Relaxed crystal structures

La3YSb2 (P-4m2), relaxed in PBEsol:
{"group": "P-4m2", "cell": {"a": 4.587, "c": 8.836}, "sites": [["La", "2g", 0, 0.5, 0.355], ["Y", "1a", 0, 0, 0], ["La", "1b", 0.5, 0.5, 0], ["Sb", "2g", 0, 0.5, 0.7273]]}

La3ScSb2 (P-4m2), relaxed in r2SCAN:
{"group": "P-4m2", "cell": {"a": 4.625, "c": 8.866}, "sites": [["La", "2g", 0, 0.5, 0.352], ["Sc", "1a", 0, 0, 0], ["La", "1b", 0.5, 0.5, 0], ["Sb", "2g", 0, 0.5, 0.7312]]}

LaAc3Sb2 (P-4m2), relaxed in r2SCAN:
{"group": "P-4m2", "cell": {"a": 4.863, "c": 9.405}, "sites": [["Ac", "2g", 0, 0.5, 0.3565], ["La", "1a", 0, 0, 0], ["Ac", "1b", 0.5, 0.5, 0], ["Sb", "2g", 0, 0.5, 0.7244]]}

La3AcSb2 (P-4m2), relaxed in PBEsol:
{"group": "P-4m2", "cell": {"a": 4.661, "c": 9.087}, "sites": [["La", "2g", 0, 0.5, 0.3599], ["Ac", "1a", 0, 0, 0], ["La", "1b", 0.5, 0.5, 0], ["Sb", "2g", 0, 0.5, 0.7181]]}

LaYAc2Sb2 (P-4m2), relaxed in PBEsol:
{"group": "P-4m2", "cell": {"a": 4.7, "c": 9.01}, "sites": [["Ac", "2g", 0, 0.5, 0.3533], ["Y", "1a", 0, 0, 0], ["La", "1b", 0.5, 0.5, 0], ["Sb", "2g", 0, 0.5, 0.7375]]}

LaYAc2Sb2 (P-4m2), relaxed in r2SCAN:
{"group": "P-4m2", "cell": {"a": 4.777, "c": 9.216}, "sites": [["Ac", "2g", 0, 0.5, 0.3535], ["Y", "1a", 0, 0, 0], ["La", "1b", 0.5, 0.5, 0], ["Sb", "2g", 0, 0.5, 0.738]]}

YAc3Sb2 (P-4m2), relaxed in PBEsol:
{"group": "P-4m2", "cell": {"a": 4.753, "c": 9.115}, "sites": [["Ac", "2g", 0, 0.5, 0.3542], ["Y", "1a", 0, 0, 0], ["Ac", "1b", 0.5, 0.5, 0], ["Sb", "2g", 0, 0.5, 0.7296]]}

La2LuYSb2 (P-4m2), relaxed in r2SCAN:
{"group": "P-4m2", "cell": {"a": 4.574, "c": 8.864}, "sites": [["La", "2g", 0, 0.5, 0.354], ["Lu", "1a", 0, 0, 0], ["Y", "1b", 0.5, 0.5, 0], ["Sb", "2g", 0, 0.5, 0.741]]}
